Relaxed structures from a DFT study of CH3CH2CHCH2 adsorbed on Mo(110)

They can include metastable forms and reference structures, such as a clean host or a free molecule. Learned potentials proposed many of the starting structures, and made any amorphous part.

A slab (C4H8Mo64), relaxed in rev-vdW-DF2 with the first 32 atoms held:
76
Lattice="10.9074 0 0 -3.6358 10.2836 0 0 0 25" pbc="T T F"
Mo 0 0 6
Mo 2.727 0 6
Mo 5.454 0 6
Mo 8.181 0 6
Mo -0.909 2.571 6
Mo 1.818 2.571 6
Mo 4.545 2.571 6
Mo 7.272 2.571 6
Mo -1.818 5.142 6
Mo 0.909 5.142 6
Mo 3.636 5.142 6
Mo 6.363 5.142 6
Mo -2.727 7.713 6
Mo 0 7.713 6
Mo 2.727 7.713 6
Mo 5.454 7.713 6
Mo 0.909 1.285 8.226
Mo 3.636 1.285 8.226
Mo 6.363 1.285 8.226
Mo 9.089 1.285 8.226
Mo 0 3.856 8.226
Mo 2.727 3.856 8.226
Mo 5.454 3.856 8.226
Mo 8.181 3.856 8.226
Mo -0.909 6.427 8.226
Mo 1.818 6.427 8.226
Mo 4.545 6.427 8.226
Mo 7.272 6.427 8.226
Mo -1.818 8.998 8.226
Mo 0.909 8.998 8.226
Mo 3.636 8.998 8.226
Mo 6.363 8.998 8.226
Mo 3.647 5.161 10.442
Mo 7.26 10.258 10.438
Mo 2.725 -0.001 10.476
Mo 5.443 0.006 10.467
Mo 8.177 0.001 10.459
Mo -0.899 2.569 10.462
Mo 1.824 2.569 10.461
Mo 4.539 2.582 10.482
Mo 7.276 2.574 10.452
Mo -1.81 5.14 10.463
Mo 0.912 5.14 10.468
Mo 6.369 5.141 10.469
Mo -2.726 7.707 10.467
Mo 0.001 7.716 10.46
Mo 2.722 7.712 10.459
Mo 5.453 7.713 10.466
Mo 0.886 1.264 12.587
Mo 6.383 1.279 12.604
Mo 9.062 1.295 12.594
Mo 8.228 3.845 12.598
Mo 0.004 3.87 12.643
Mo 5.484 3.862 12.605
Mo -0.898 6.428 12.605
Mo 1.817 6.423 12.598
Mo 4.523 6.426 12.59
Mo 7.275 6.437 12.597
Mo -1.807 9.001 12.611
Mo 0.907 9.008 12.613
Mo 3.64 8.989 12.598
Mo 6.367 8.985 12.592
Mo 3.717 1.274 12.679
Mo 2.701 3.799 12.659
C 1.374 2.765 14.366
H 0.939 1.712 14.564
C 2.87 2.727 14.554
H 3.204 1.634 14.672
H 5.335 4.224 14.887
H 0.823 3.405 15.082
H 5.447 2.584 15.63
C 3.462 3.493 15.738
C 4.978 3.575 15.728
H 3.031 4.51 15.743
H 5.372 4.058 16.635
H 3.131 3.008 16.677

A slab (C4H8Mo64), relaxed in rev-vdW-DF2 with the first 32 atoms held:
76
Lattice="10.9074 0 0 -3.6358 10.2836 0 0 0 25" pbc="T T F"
Mo 0 0 6
Mo 2.727 0 6
Mo 5.454 0 6
Mo 8.181 0 6
Mo -0.909 2.571 6
Mo 1.818 2.571 6
Mo 4.545 2.571 6
Mo 7.272 2.571 6
Mo -1.818 5.142 6
Mo 0.909 5.142 6
Mo 3.636 5.142 6
Mo 6.363 5.142 6
Mo -2.727 7.713 6
Mo 0 7.713 6
Mo 2.727 7.713 6
Mo 5.454 7.713 6
Mo 0.909 1.285 8.226
Mo 3.636 1.285 8.226
Mo 6.363 1.285 8.226
Mo 9.089 1.285 8.226
Mo 0 3.856 8.226
Mo 2.727 3.856 8.226
Mo 5.454 3.856 8.226
Mo 8.181 3.856 8.226
Mo -0.909 6.427 8.226
Mo 1.818 6.427 8.226
Mo 4.545 6.427 8.226
Mo 7.272 6.427 8.226
Mo -1.818 8.998 8.226
Mo 0.909 8.998 8.226
Mo 3.636 8.998 8.226
Mo 6.363 8.998 8.226
Mo 8.2 0.018 10.441
Mo 0.886 5.123 10.438
Mo -0.91 2.572 10.466
Mo 1.821 2.569 10.463
Mo 4.545 2.576 10.453
Mo 7.271 2.574 10.465
Mo 9.086 5.143 10.462
Mo 3.63 5.153 10.461
Mo 6.355 5.152 10.468
Mo -2.722 7.714 10.463
Mo 0.001 7.71 10.473
Mo 2.729 7.719 10.459
Mo 5.448 7.714 10.472
Mo -0.901 10.275 10.469
Mo 1.825 10.279 10.476
Mo 7.271 10.276 10.464
Mo 0.9 1.29 12.598
Mo 3.643 1.297 12.614
Mo 6.359 1.317 12.582
Mo 9.088 1.268 12.602
Mo 2.739 3.828 12.589
Mo -0.018 3.855 12.595
Mo 5.433 3.871 12.587
Mo 8.186 3.858 12.603
Mo -0.915 6.439 12.611
Mo 1.797 6.391 12.574
Mo 7.291 6.433 12.589
Mo -1.8 9 12.611
Mo 3.603 8.983 12.648
Mo 6.359 9.006 12.594
Mo 4.527 6.454 12.693
Mo 0.885 9.072 12.684
C 3.054 7.3 14.392
H 2.162 6.574 14.539
C 2.51 8.695 14.528
H 5.026 6.276 14.731
H 1.402 8.692 14.761
C 4.169 6.794 15.298
H 2.983 9.351 15.275
H 4.677 7.66 15.751
H 3.238 4.914 15.866
C 3.707 5.786 16.348
H 4.552 5.427 16.952
H 2.968 6.248 17.02

A slab (C4H8Mo64), relaxed in rev-vdW-DF2 with the first 32 atoms held:
76
Lattice="10.9074 0 0 -3.6358 10.2836 0 0 0 25" pbc="T T F"
Mo 0 0 6
Mo 2.727 0 6
Mo 5.454 0 6
Mo 8.181 0 6
Mo -0.909 2.571 6
Mo 1.818 2.571 6
Mo 4.545 2.571 6
Mo 7.272 2.571 6
Mo -1.818 5.142 6
Mo 0.909 5.142 6
Mo 3.636 5.142 6
Mo 6.363 5.142 6
Mo -2.727 7.713 6
Mo 0 7.713 6
Mo 2.727 7.713 6
Mo 5.454 7.713 6
Mo 0.909 1.285 8.226
Mo 3.636 1.285 8.226
Mo 6.363 1.285 8.226
Mo 9.089 1.285 8.226
Mo 0 3.856 8.226
Mo 2.727 3.856 8.226
Mo 5.454 3.856 8.226
Mo 8.181 3.856 8.226
Mo -0.909 6.427 8.226
Mo 1.818 6.427 8.226
Mo 4.545 6.427 8.226
Mo 7.272 6.427 8.226
Mo -1.818 8.998 8.226
Mo 0.909 8.998 8.226
Mo 3.636 8.998 8.226
Mo 6.363 8.998 8.226
Mo -0.904 10.278 10.45
Mo 5.453 0.003 10.457
Mo 8.18 0.001 10.466
Mo 1.812 2.562 10.465
Mo 4.53 2.581 10.479
Mo 7.267 2.571 10.456
Mo 9.984 2.567 10.455
Mo 0.926 5.129 10.477
Mo 6.366 5.142 10.45
Mo 9.089 5.138 10.451
Mo 3.642 5.153 10.465
Mo -2.723 7.711 10.458
Mo 0.008 7.711 10.458
Mo 2.729 7.721 10.461
Mo 5.461 7.715 10.47
Mo -3.633 10.28 10.476
Mo 0.94 1.244 12.576
Mo 3.652 1.268 12.597
Mo 6.372 1.278 12.612
Mo 9.078 1.29 12.596
Mo 5.473 3.841 12.589
Mo -0.027 3.881 12.613
Mo 8.171 3.859 12.606
Mo -0.925 6.436 12.592
Mo 1.789 6.417 12.632
Mo 4.598 6.414 12.597
Mo 7.295 6.426 12.598
Mo -1.807 8.989 12.606
Mo 0.904 9.001 12.606
Mo 3.622 9.016 12.591
Mo 6.359 9.01 12.6
Mo 2.709 3.871 12.743
C 1.354 3.852 14.559
C 2.212 5.045 14.629
H 0.245 4.085 14.674
H 1.573 5.992 14.665
H 4.92 6.222 14.798
H 1.597 3.014 15.224
H 3.63 7.261 15.528
C 4.188 6.32 15.643
H 3.865 4.183 15.71
C 3.27 5.113 15.724
H 4.834 6.406 16.53
H 2.747 5.126 16.7

A slab (C4H8Mo64), relaxed in rev-vdW-DF2 with the first 32 atoms held:
76
Lattice="10.9074 0 0 -3.6358 10.2836 0 0 0 25" pbc="T T F"
Mo 0 0 6
Mo 2.727 0 6
Mo 5.454 0 6
Mo 8.181 0 6
Mo -0.909 2.571 6
Mo 1.818 2.571 6
Mo 4.545 2.571 6
Mo 7.272 2.571 6
Mo -1.818 5.142 6
Mo 0.909 5.142 6
Mo 3.636 5.142 6
Mo 6.363 5.142 6
Mo -2.727 7.713 6
Mo 0 7.713 6
Mo 2.727 7.713 6
Mo 5.454 7.713 6
Mo 0.909 1.285 8.226
Mo 3.636 1.285 8.226
Mo 6.363 1.285 8.226
Mo 9.089 1.285 8.226
Mo 0 3.856 8.226
Mo 2.727 3.856 8.226
Mo 5.454 3.856 8.226
Mo 8.181 3.856 8.226
Mo -0.909 6.427 8.226
Mo 1.818 6.427 8.226
Mo 4.545 6.427 8.226
Mo 7.272 6.427 8.226
Mo -1.818 8.998 8.226
Mo 0.909 8.998 8.226
Mo 3.636 8.998 8.226
Mo 6.363 8.998 8.226
Mo 0.016 0.017 10.439
Mo 3.632 5.122 10.448
Mo 5.454 0.001 10.458
Mo 1.819 2.573 10.471
Mo 4.546 2.572 10.467
Mo 7.272 2.57 10.459
Mo 9.996 2.568 10.462
Mo 0.912 5.144 10.464
Mo 6.362 5.143 10.473
Mo 9.086 5.145 10.457
Mo -0.001 7.715 10.454
Mo 2.736 7.708 10.471
Mo 5.447 7.707 10.454
Mo 8.167 7.727 10.48
Mo -0.909 10.282 10.465
Mo 4.556 10.271 10.476
Mo 0.903 1.276 12.597
Mo 3.639 1.291 12.598
Mo 6.361 1.288 12.609
Mo 9.092 1.286 12.591
Mo 0.003 3.85 12.596
Mo 2.734 3.858 12.604
Mo 5.455 3.857 12.608
Mo 8.184 3.851 12.606
Mo -0.889 6.419 12.601
Mo 1.801 6.43 12.587
Mo 4.575 6.429 12.616
Mo 7.346 6.379 12.624
Mo -1.809 8.999 12.606
Mo 0.915 8.995 12.603
Mo 3.586 9.037 12.63
Mo 6.353 8.957 12.705
C 4.9 8.078 14.319
H 4.665 6.992 14.611
H 4.048 8.701 14.731
H 7.277 6.553 14.857
C 6.227 8.49 14.853
H -1.891 8.393 15.203
H 6.201 9.434 15.419
C 7.082 7.441 15.53
C -2.496 7.978 16.034
H 6.522 6.982 16.371
H -1.894 7.191 16.511
H -2.654 8.789 16.761

A slab (C4H8Mo64), relaxed in rev-vdW-DF2 with the first 32 atoms held:
76
Lattice="10.9074 0 0 -3.6358 10.2836 0 0 0 25" pbc="T T F"
Mo 0 0 6
Mo 2.727 0 6
Mo 5.454 0 6
Mo 8.181 0 6
Mo -0.909 2.571 6
Mo 1.818 2.571 6
Mo 4.545 2.571 6
Mo 7.272 2.571 6
Mo -1.818 5.142 6
Mo 0.909 5.142 6
Mo 3.636 5.142 6
Mo 6.363 5.142 6
Mo -2.727 7.713 6
Mo 0 7.713 6
Mo 2.727 7.713 6
Mo 5.454 7.713 6
Mo 0.909 1.285 8.226
Mo 3.636 1.285 8.226
Mo 6.363 1.285 8.226
Mo 9.089 1.285 8.226
Mo 0 3.856 8.226
Mo 2.727 3.856 8.226
Mo 5.454 3.856 8.226
Mo 8.181 3.856 8.226
Mo -0.909 6.427 8.226
Mo 1.818 6.427 8.226
Mo 4.545 6.427 8.226
Mo 7.272 6.427 8.226
Mo -1.818 8.998 8.226
Mo 0.909 8.998 8.226
Mo 3.636 8.998 8.226
Mo 6.363 8.998 8.226
Mo 7.291 2.59 10.44
Mo -0.023 7.694 10.439
Mo 0.005 0.001 10.463
Mo 5.457 0.005 10.458
Mo 8.175 0.002 10.47
Mo 1.827 2.562 10.469
Mo 4.551 2.566 10.475
Mo 9.998 2.563 10.465
Mo -1.819 5.143 10.466
Mo 0.912 5.139 10.463
Mo 3.636 5.146 10.454
Mo 6.362 5.145 10.465
Mo 2.72 7.724 10.461
Mo 5.445 7.723 10.469
Mo 8.178 7.713 10.462
Mo -0.908 10.28 10.473
Mo 0.928 1.286 12.611
Mo 6.332 1.274 12.642
Mo 9.085 1.293 12.594
Mo 8.18 3.841 12.601
Mo -0.009 3.86 12.599
Mo 2.735 3.866 12.614
Mo 5.449 3.888 12.582
Mo -0.928 6.426 12.595
Mo 1.829 6.398 12.59
Mo 4.525 6.438 12.586
Mo 7.277 6.429 12.604
Mo -1.826 9.01 12.612
Mo 0.891 8.96 12.577
Mo 6.383 9.002 12.589
Mo 3.615 1.355 12.683
Mo 3.611 9.028 12.698
C 2.154 9.863 14.403
C 5.243 0.976 14.525
H 1.26 9.142 14.545
H 4.134 8.818 14.674
H 4.136 0.966 14.762
H 5.707 1.653 15.255
C 3.285 9.327 15.278
H 8.015 0.906 15.561
H 2.916 8.475 15.872
C 7.627 0.066 16.16
H 4.842 9.884 16.677
H 6.939 0.468 16.918
